Relaxed surfaces of MoC (P-6m2)

Miller indices refer to the conventional cell with roughly a = 2.9 Å, c = 2.8 Å. A slab's termination, or an adsorbate's site, needn't be the most stable one. Unless it was free, the lattice is the bulk crystal's, which may come from another functional.

A (10-10) slab (3 C and 3 Mo atoms), relaxed in RPBE with the first 3 atoms held:
6
Lattice="2.8347 0 0 0 2.9282 0 0 0 20.4972" pbc="T T F"
Mo 0 0 6.119
C 1.417 1.464 6.876
Mo 0 1.464 8.576
C 1.417 0 9.404
Mo 0 0 11.128
C 1.417 1.464 11.712

A (10-10) slab with N added as an adsorbate (12 C, 12 Mo and 1 N atoms), relaxed in RPBE with the first 12 atoms held:
25
Lattice="0 5.8565 0 -5.6694 -2.9282 0 0 0 20.4972" pbc="T T F"
C -4.252 -1.464 6.274
C -4.252 1.464 6.274
C -1.417 1.464 6.274
C -1.417 4.392 6.274
Mo -2.835 0 6.861
Mo 0 0 6.861
Mo -2.835 2.928 6.861
Mo 0 2.928 6.861
C -4.252 0 8.576
C -1.417 0 8.576
C -4.252 2.928 8.576
C -1.417 2.928 8.576
Mo -5.667 1.464 9.417
Mo -2.837 1.464 9.417
Mo -0.013 1.464 9.408
Mo -2.822 4.392 9.408
C -4.252 -1.464 11.06
C -4.252 1.464 11.112
C -1.401 1.464 11.139
C -1.434 4.392 11.139
Mo -2.827 0.011 11.872
Mo -2.827 2.917 11.872
Mo -0.007 2.939 11.872
Mo -0.007 5.845 11.872
N -4.252 -1.464 12.602

A (10-10) slab with O added as an adsorbate (12 C, 12 Mo and 1 O atoms), relaxed in RPBE with the first 12 atoms held:
25
Lattice="0 5.8565 0 -5.6694 -2.9282 0 0 0 20.4972" pbc="T T F"
C -4.252 -1.464 6.274
C -4.252 1.464 6.274
C -1.417 1.464 6.274
C -1.417 4.392 6.274
Mo -2.835 0 6.861
Mo 0 0 6.861
Mo -2.835 2.928 6.861
Mo 0 2.928 6.861
C -4.252 0 8.576
C -1.417 0 8.576
C -4.252 2.928 8.576
C -1.417 2.928 8.576
Mo -2.83 -1.46 9.409
Mo -2.83 1.46 9.409
Mo -0.006 1.468 9.409
Mo -0.006 4.388 9.409
C -4.255 -1.49 11.062
C -4.255 1.491 11.062
C -1.421 1.464 11.152
C -1.421 4.393 11.152
Mo -0.011 0 11.849
Mo -2.831 2.928 11.849
Mo -5.64 0 11.922
Mo -2.872 0.001 11.922
O -4.257 0.002 13.331

A (10-10) slab with O added as an adsorbate (12 C, 12 Mo and 1 O atoms), relaxed in RPBE with the first 12 atoms held:
25
Lattice="0 5.8565 0 -5.6694 -2.9282 0 0 0 20.4972" pbc="T T F"
C -4.252 -1.464 6.274
C -4.252 1.464 6.274
C -1.417 1.464 6.274
C -1.417 4.392 6.274
Mo -2.835 0 6.861
Mo 0 0 6.861
Mo -2.835 2.928 6.861
Mo 0 2.928 6.861
C -4.252 0 8.576
C -1.417 0 8.576
C -4.252 2.928 8.576
C -1.417 2.928 8.576
Mo -2.835 -1.464 9.412
Mo -2.835 1.464 9.412
Mo 0 1.467 9.402
Mo 0 4.39 9.402
C -4.248 -1.467 11.132
C -4.248 1.467 11.132
C -1.421 1.461 11.132
C -1.421 4.395 11.132
Mo -2.852 0 11.839
Mo -2.817 2.928 11.839
Mo 0 2.928 11.801
Mo 0 0 12.095
O 0 0 13.83
